Relaxed structures: Pnnm In4Se3(010) on I-4 ZnAl2Te4(100)

3 cells of In4Se3(010) on 2 of ZnAl2Te4(100), with [100] along [001]; the film is strained by −2.0% and −4.3% in the plane and +3.6% along its normal. The learned potential PET-MAD placed the film on the substrate, for up to three pairs of terminations. DFT then relaxed up to 6 Å on each side of the interface, with the rest of the substrate held and the rest of the film rigid, and the same atoms of each slab alone.

The interface (24 Al, 72 In, 54 Se, 48 Te and 12 Zn atoms), relaxed in r2SCAN+rVV10:
210
Lattice="0 11.8358 0 -12.012 0 0 0 0 57.6" pbc="T T F"
Te -7.456 7.337 6.579
Te -1.45 7.337 6.579
Te -10.567 10.41 6.663
Te -4.561 10.41 6.663
Al -6.044 8.815 8.084
Al -0.038 8.815 8.084
Zn -8.61 6.426 8.607
Zn -2.604 6.426 8.607
Al -9.418 11.357 8.677
Al -3.412 11.357 8.677
Te -10.584 1.603 9.684
Te -4.578 1.603 9.684
Te -7.423 4.353 9.715
Te -1.417 4.353 9.715
Te -10.53 7.556 9.915
Te -4.524 7.556 9.915
Te -7.498 10.209 9.906
Te -1.492 10.209 9.906
Zn -6.01 0.029 11.324
Zn -0.004 0.029 11.324
Al -8.997 2.972 11.316
Al -2.991 2.972 11.316
Al -12.007 5.905 11.31
Al -6.001 5.905 11.31
Te -7.575 7.488 12.724
Te -1.569 7.488 12.724
Te -10.422 10.266 12.745
Te -4.416 10.266 12.745
Te -7.44 1.57 12.901
Te -1.434 1.57 12.901
Te -10.599 4.348 12.88
Te -4.593 4.348 12.88
Al -9.009 0 14.314
Al -3.003 0 14.314
Zn -9.009 5.918 14.314
Zn -3.003 5.918 14.314
Al -6.006 8.877 14.314
Al 0 8.877 14.314
Te -10.578 1.57 15.727
Te -4.572 1.57 15.727
Te -7.419 4.348 15.748
Te -1.413 4.348 15.748
Te -10.443 7.488 15.904
Te -4.437 7.488 15.904
Te -7.596 10.266 15.883
Te -1.59 10.266 15.883
Zn -6.006 0 17.317
Zn 0 0 17.317
Al -9.009 2.959 17.317
Al -3.003 2.959 17.317
Al -6.006 5.918 17.317
Al 0 5.918 17.317
Te -7.575 7.488 18.73
Te -1.569 7.488 18.73
Te -10.422 10.266 18.751
Te -4.416 10.266 18.751
Te -7.44 1.57 18.907
Te -1.434 1.57 18.907
Te -10.599 4.348 18.886
Te -4.593 4.348 18.886
Al -3.111 0.095 20.27
Zn -2.877 5.814 20.298
Al -11.976 8.832 20.332
Al -6.077 8.963 20.25
Al -9.011 0.005 20.351
Zn -9.023 5.922 20.411
Te -7.387 4.235 21.648
Te -4.625 7.325 21.696
Te -4.523 1.661 21.791
Te -1.292 4.299 21.756
Te -1.569 10.421 21.756
Te -7.503 10.346 21.876
Te -10.484 1.477 21.956
Te -10.516 7.478 22.056
Al -6.068 5.769 23.32
Zn -5.994 0.192 23.42
Al -2.92 3.022 23.39
Al -8.762 2.873 23.479
Zn -0.046 0.097 23.566
Al -11.944 5.729 23.561
In -2.91 8.602 23.746
Se -4.533 10.492 24.806
In -7.935 6.845 24.903
Te -4.32 4.615 24.969
Te -10.007 4.65 25.018
Se -8.555 9.422 24.981
Se -0.315 9.956 24.993
Te -7.335 1.546 25.132
Te -1.299 1.872 25.067
In -1.952 6.392 25.224
In -2.327 11.253 26.276
In -6.526 9.904 26.592
In -10.421 9.807 26.786
Se -6.514 7.291 27.346
Se -2.43 7.809 27.407
Se -10.54 7.285 27.532
In -6.468 11.217 29.021
In -4.418 7.294 29.121
In -2.496 11.215 29.055
In -10.419 11.275 29.082
In -8.491 7.387 29.242
In -0.517 7.423 29.278
Se -6.494 3.941 29.452
Se -2.467 3.945 29.451
Se -10.495 4.01 29.497
Se -4.461 9.769 30.145
Se -0.475 9.895 30.238
Se -8.443 9.831 30.281
In -6.474 1.648 30.613
In -2.475 1.647 30.617
In -10.483 1.711 30.628
In -4.484 5.112 30.828
In -8.458 5.172 30.871
In -0.513 5.183 30.875
Se -8.479 1.435 32.375
Se -4.475 1.435 32.375
Se -0.471 1.435 32.375
In -10.481 10.347 32.706
In -6.477 10.347 32.706
In -2.473 10.347 32.706
Se -10.481 7.444 32.807
Se -6.477 7.444 32.807
Se -2.473 7.444 32.807
In -8.48 3.945 33.348
In -4.476 3.945 33.348
In -0.472 3.945 33.348
In -8.479 7.336 34.517
In -4.475 7.336 34.517
In -0.471 7.336 34.517
Se -10.482 3.837 35.058
Se -6.478 3.837 35.058
Se -2.474 3.837 35.058
In -10.481 0.935 35.157
In -6.477 0.935 35.157
In -2.473 0.935 35.157
Se -8.479 9.846 35.491
Se -4.474 9.846 35.491
Se -0.471 9.846 35.491
In -8.479 5.927 36.898
In -4.475 5.927 36.898
In -0.471 5.927 36.898
In -10.481 9.673 37.272
In -6.477 9.673 37.272
In -2.473 9.673 37.272
Se -8.478 1.351 37.589
Se -4.474 1.351 37.589
Se -0.47 1.351 37.589
Se -10.481 7.268 38.278
Se -6.477 7.268 38.278
Se -2.473 7.268 38.278
In -8.479 3.755 38.599
In -4.475 3.755 38.599
In -0.471 3.755 38.599
In -10.48 0.011 38.969
In -6.477 0.011 38.969
In -2.473 0.011 38.969
Se -10.48 3.929 40.38
Se -6.477 3.929 40.38
Se -2.473 3.929 40.38
In -8.479 6.854 40.711
In -4.475 6.854 40.711
In -0.471 6.854 40.711
Se -8.479 9.755 40.804
Se -4.475 9.755 40.804
Se -0.471 9.755 40.804
In -10.481 1.418 41.351
In -6.477 1.418 41.351
In -2.473 1.418 41.351
In -10.481 9.863 42.515
In -6.477 9.863 42.515
In -2.473 9.863 42.515
Se -8.479 1.527 43.06
Se -4.475 1.527 43.06
Se -0.471 1.527 43.06
In -8.479 4.431 43.163
In -4.475 4.431 43.163
In -0.471 4.431 43.163
Se -10.482 7.354 43.494
Se -6.478 7.354 43.494
Se -2.474 7.354 43.494
In -10.469 11.115 44.976
In -6.465 11.115 44.976
In -2.461 11.115 44.976
In -8.482 7.589 45.275
In -4.478 7.589 45.275
In -0.474 7.589 45.275
Se -10.475 4.03 45.627
Se -6.471 4.03 45.627
Se -2.467 4.03 45.627
Se -8.469 9.948 46.349
Se -4.465 9.948 46.349
Se -0.461 9.948 46.349
In -10.478 1.556 46.528
In -6.474 1.556 46.528
In -2.47 1.556 46.528
In -8.472 5.363 46.919
In -4.468 5.363 46.919
In -0.464 5.363 46.919
Se -8.475 1.488 48.369
Se -4.471 1.488 48.369
Se -0.467 1.488 48.369
In -8.481 4.07 49.371
In -4.477 4.07 49.371
In -0.473 4.07 49.371
In -10.478 0.967 50.719
In -6.474 0.967 50.719
In -2.47 0.967 50.719
Se -10.481 3.842 51.037
Se -6.477 3.842 51.037
Se -2.473 3.842 51.037

The strained slab of Pnnm In4Se3(010) alone (72 In and 54 Se atoms), relaxed in r2SCAN+rVV10:
126
Lattice="0 11.8358 0 -12.012 0 0 0 0 40.32" pbc="T T F"
Se -8.48 9.744 7.073
Se -4.476 9.744 7.072
Se -0.472 9.743 7.072
In -8.479 6.894 7.431
In -4.475 6.894 7.431
In -0.471 6.893 7.43
In -10.482 9.955 8.732
In -6.478 9.954 8.732
In -2.473 9.954 8.732
Se -10.481 7.371 9.712
Se -6.477 7.371 9.712
Se -2.474 7.371 9.713
In -10.481 11.261 11.168
In -6.477 11.262 11.168
In -2.473 11.261 11.168
In -8.479 7.441 11.566
In -4.476 7.441 11.566
In -0.471 7.441 11.566
Se -10.479 3.976 11.715
Se -6.475 3.976 11.714
Se -2.471 3.976 11.714
Se -8.479 9.915 12.45
Se -4.475 9.915 12.45
Se -0.471 9.915 12.45
In -10.479 1.645 12.827
In -6.475 1.645 12.827
In -2.471 1.645 12.827
In -8.476 5.147 13.098
In -4.473 5.147 13.098
In -0.469 5.147 13.098
Se -8.477 1.413 14.597
Se -4.473 1.413 14.597
Se -0.469 1.413 14.597
In -10.48 10.325 14.928
In -6.476 10.325 14.928
In -2.472 10.325 14.928
Se -10.479 7.422 15.029
Se -6.475 7.422 15.029
Se -2.471 7.422 15.029
In -8.478 3.924 15.57
In -4.474 3.924 15.57
In -0.47 3.924 15.57
In -8.477 7.314 16.739
In -4.473 7.314 16.739
In -0.469 7.314 16.739
Se -10.48 3.816 17.28
Se -6.476 3.816 17.28
Se -2.472 3.816 17.28
In -10.48 0.913 17.379
In -6.476 0.913 17.379
In -2.472 0.913 17.379
Se -8.477 9.824 17.713
Se -4.473 9.824 17.713
Se -0.469 9.824 17.713
In -8.478 5.905 19.12
In -4.474 5.905 19.12
In -0.47 5.905 19.12
In -10.479 9.651 19.494
In -6.475 9.651 19.494
In -2.471 9.651 19.494
Se -8.477 1.329 19.811
Se -4.473 1.329 19.811
Se -0.469 1.329 19.811
Se -10.48 7.246 20.5
Se -6.476 7.246 20.5
Se -2.472 7.246 20.5
In -8.477 3.733 20.82
In -4.473 3.733 20.82
In -0.469 3.733 20.82
In -10.479 11.825 21.191
In -6.475 11.825 21.191
In -2.471 11.825 21.191
Se -10.479 3.907 22.602
Se -6.475 3.907 22.602
Se -2.471 3.907 22.602
In -8.478 6.832 22.933
In -4.474 6.832 22.933
In -0.47 6.832 22.933
Se -8.478 9.733 23.025
Se -4.474 9.733 23.025
Se -0.47 9.733 23.025
In -10.479 1.396 23.573
In -6.475 1.396 23.573
In -2.471 1.396 23.573
In -10.48 9.841 24.736
In -6.476 9.841 24.736
In -2.472 9.841 24.736
Se -8.477 1.505 25.282
Se -4.473 1.505 25.282
Se -0.469 1.505 25.282
In -8.478 4.409 25.384
In -4.474 4.409 25.384
In -0.47 4.409 25.384
Se -10.48 7.332 25.715
Se -6.476 7.332 25.715
Se -2.472 7.332 25.715
In -10.468 11.093 27.197
In -6.464 11.093 27.197
In -2.46 11.093 27.197
In -8.48 7.568 27.497
In -4.476 7.568 27.497
In -0.472 7.568 27.497
Se -10.474 4.008 27.849
Se -6.47 4.008 27.849
Se -2.466 4.008 27.849
Se -8.467 9.927 28.57
Se -4.463 9.927 28.57
Se -0.46 9.927 28.57
In -10.476 1.534 28.75
In -6.472 1.534 28.75
In -2.468 1.534 28.75
In -8.471 5.341 29.141
In -4.467 5.341 29.141
In -0.463 5.341 29.141
Se -8.474 1.466 30.591
Se -4.47 1.466 30.591
Se -0.466 1.466 30.591
In -8.479 4.048 31.593
In -4.475 4.048 31.593
In -0.471 4.048 31.593
In -10.476 0.946 32.941
In -6.472 0.946 32.941
In -2.468 0.946 32.941
Se -10.48 3.82 33.259
Se -6.476 3.82 33.259
Se -2.472 3.82 33.259
